Relaxed crystal structures

EuBi2O4 (C2/m), relaxed in r2SCAN+rVV10:
{"group": "C2/m", "cell": {"a": 18.988, "b": 4.261, "c": 6.256, "beta": 98.46}, "sites": [["Eu", "4i", 0.2397, 0, 0.751], ["Bi", "4i", 0.4083, 0.5, 0.6766], ["Bi", "4i", 0.4181, 0, 0.2195], ["O", "4i", 0.2993, 0.5, 0.6395], ["O", "4i", 0.3113, 0, 0.0979], ["O", "4i", 0.3984, 0.5, 0.3146], ["O", "4i", 0.4117, 0, 0.5679]]}

Eu3Bi2S6 (C2/m), relaxed in r2SCAN+rVV10:
{"group": "C2/m", "cell": {"a": 21.577, "b": 4.112, "c": 7.214, "beta": 110.26}, "sites": [["Bi", "4i", 0.1626, 0, 0.8272], ["Eu", "4i", 0.3369, 0, 0.6735], ["Eu", "2d", 0.5, 0, 0.5], ["S", "4i", 0.0868, 0, 0.4375], ["S", "4i", 0.2486, 0, 0.257], ["S", "4i", 0.4083, 0, 0.0945]]}
